Relaxed structures from a DFT study of XeF2 adsorbed on hydroxylated hexagonal La2O3(0001), with 10.0 OH per nm²

They can include metastable forms and reference structures, such as a clean host or a free molecule. Learned potentials proposed many of the starting structures, and made any amorphous part.

A slab (F2H12La36O60Xe), relaxed in r2SCAN+rVV10 with the first 45 atoms held:
111
Lattice="11.7859 0 0 -5.893 10.2069 0 0 0 33" pbc="T T F"
O 1.963 1.134 5
O 5.891 1.134 5
O 9.82 1.134 5
O -0.001 4.536 5
O 3.927 4.536 5
O 7.856 4.536 5
O -1.966 7.938 5
O 1.963 7.938 5
O 5.891 7.938 5
La -0.001 2.267 5.603
La 3.928 2.267 5.603
La 7.856 2.267 5.603
La -1.965 5.67 5.603
La 1.963 5.67 5.603
La 5.892 5.67 5.603
La -3.93 9.072 5.603
La -0.001 9.072 5.603
La 3.928 9.072 5.603
O 3.926 0 7.106
O 7.855 0 7.106
O 11.784 0 7.106
O 1.962 3.402 7.106
O 5.891 3.402 7.106
O 9.82 3.402 7.106
O -0.002 6.805 7.106
O 3.926 6.805 7.106
O 7.855 6.805 7.106
La 1.96 1.131 8.585
La 5.888 1.131 8.585
La 9.817 1.131 8.585
La -0.005 4.533 8.585
La 3.924 4.533 8.585
La 7.853 4.533 8.585
La -1.969 7.936 8.585
La 1.96 7.936 8.585
La 5.888 7.936 8.585
O -0.004 2.265 9.241
O 3.924 2.265 9.241
O 7.853 2.265 9.241
O -1.968 5.668 9.241
O 1.96 5.668 9.241
O 5.889 5.668 9.241
O -3.933 9.07 9.241
O -0.004 9.07 9.241
O 3.924 9.07 9.241
O 5.895 1.046 11.017
O 1.895 1.181 11.043
O 9.882 1.165 11.041
O 5.895 7.929 10.96
O 3.995 4.574 11.08
O 7.805 4.569 11.095
O -1.947 7.903 11.134
O 1.905 7.88 11.116
O -0.01 4.564 11.275
La 3.924 2.226 11.684
La 7.868 2.218 11.673
La 5.89 5.779 11.731
La -4 9.114 11.743
La -0.006 9.068 11.662
La 3.956 9.077 11.739
La -0.002 2.243 11.798
La -2.059 5.642 11.765
La 2.057 5.637 11.757
O 5.93 2.788 13.203
O 5.749 9.873 13.208
O 9.267 3.192 13.335
O 2.593 3.268 13.34
O 4.03 7.128 13.279
O -4.03 7.307 13.321
O 8.133 0.121 13.412
O 3.646 0.25 13.417
H 5.909 3.662 13.672
O -0.057 8.652 14.005
O 1.654 5.877 14.143
O 5.951 5.193 14.236
O -1.764 5.795 14.166
O 0.093 2.358 14.323
La 5.889 0.786 14.735
La 9.85 1.299 14.699
La 5.873 7.811 14.733
La 3.719 4.738 14.81
La 2.16 1.425 14.868
La 8.092 4.546 14.913
La -2.124 7.992 14.881
La 2.016 8.038 14.919
La -0.003 4.62 15.155
O 7.632 2.236 15.745
O 4.4 2.525 15.706
O 4.135 9.375 15.819
O -4.395 9.453 15.769
O 7.895 6.619 16.25
O 3.872 6.638 16.302
O -0.053 6.9 16.32
O -1.792 3.531 16.394
O 1.91 3.612 16.382
O -1.703 9.957 16.391
O 1.246 9.768 16.54
H 7.647 1.773 16.592
H 4.298 2.331 16.642
H -3.946 9.344 16.614
H 4.042 9.132 16.744
H 0.444 9.383 16.915
H 4.116 6.689 17.232
H 7.853 6.704 17.206
H -0.271 7.1 17.235
H 9.66 3.314 17.267
H 2.132 3.642 17.316
H -1.477 9.981 17.326
Xe 2.024 7.894 19.018
F 0.075 8.373 18.959
F 3.974 7.389 19.156

A slab (F2H12La36O60Xe), relaxed in r2SCAN+rVV10 with the first 45 atoms held:
111
Lattice="11.7859 0 0 -5.893 10.2069 0 0 0 33" pbc="T T F"
O 1.963 1.134 5
O 5.891 1.134 5
O 9.82 1.134 5
O -0.001 4.536 5
O 3.927 4.536 5
O 7.856 4.536 5
O -1.966 7.938 5
O 1.963 7.938 5
O 5.891 7.938 5
La -0.001 2.267 5.603
La 3.928 2.267 5.603
La 7.856 2.267 5.603
La -1.965 5.67 5.603
La 1.963 5.67 5.603
La 5.892 5.67 5.603
La -3.93 9.072 5.603
La -0.001 9.072 5.603
La 3.928 9.072 5.603
O 3.926 0 7.106
O 7.855 0 7.106
O 11.784 0 7.106
O 1.962 3.402 7.106
O 5.891 3.402 7.106
O 9.82 3.402 7.106
O -0.002 6.805 7.106
O 3.926 6.805 7.106
O 7.855 6.805 7.106
La 1.96 1.131 8.585
La 5.888 1.131 8.585
La 9.817 1.131 8.585
La -0.005 4.533 8.585
La 3.924 4.533 8.585
La 7.853 4.533 8.585
La -1.969 7.936 8.585
La 1.96 7.936 8.585
La 5.888 7.936 8.585
O -0.004 2.265 9.241
O 3.924 2.265 9.241
O 7.853 2.265 9.241
O -1.968 5.668 9.241
O 1.96 5.668 9.241
O 5.889 5.668 9.241
O -3.933 9.07 9.241
O -0.004 9.07 9.241
O 3.924 9.07 9.241
O 1.927 1.137 10.971
O 5.894 1.06 11.002
O 9.84 1.153 10.973
O 5.898 7.972 10.993
O -0.007 4.593 11.121
O -1.947 7.915 11.128
O 1.922 7.892 11.127
O 3.977 4.564 11.205
O 7.823 4.558 11.156
La 7.845 2.187 11.624
La 0.03 2.243 11.709
La 3.886 2.191 11.713
La 1.997 5.627 11.747
La -0.009 9.081 11.676
La 3.954 9.091 11.721
La -2.008 5.656 11.759
La 5.909 5.807 11.782
La -3.954 9.11 11.767
O 9.508 3.29 13.061
O 11.621 0.179 13.221
O 5.935 2.786 13.187
O 8.186 0.135 13.328
O 2.244 3.071 13.282
O -4.093 7.242 13.309
O 4.087 7.178 13.32
O 3.635 0.169 13.356
H 5.963 3.636 13.7
O -1.054 3.17 13.841
O 0.016 8.685 13.992
O 1.621 5.799 14.132
O -1.699 5.833 14.189
O 5.966 5.155 14.308
La 9.909 1.066 14.689
La 3.674 4.611 14.716
La 5.989 0.783 14.787
La 2.13 1.332 14.936
La 8.182 4.651 14.922
La 5.907 7.574 14.927
La 2.069 7.95 14.901
La -2.048 8.039 14.933
La 0.016 4.714 15.486
O 7.87 2.319 15.6
O 4.385 2.437 15.597
O -4.218 9.275 15.636
O 4.299 9.224 15.816
F 0.006 2.089 15.86
O 3.875 6.506 16.214
O 7.832 6.599 16.283
O 0.095 7.003 16.323
O 2.112 3.898 16.398
O -1.308 9.825 16.403
O 1.615 9.848 16.418
H 7.888 1.983 16.506
H 4.08 2.246 16.5
H -4.153 9.383 16.594
H 3.885 9.188 16.686
O -2.052 4.395 16.77
H 3.969 0.124 16.959
H 0.89 9.655 17.028
H 2.197 3.209 17.075
H 3.702 6.275 17.131
F 2.609 1.307 17.245
H -3.658 6.37 17.169
H -0.019 7.348 17.213
H -2.111 3.785 17.509
Xe 10.446 1.188 18.876
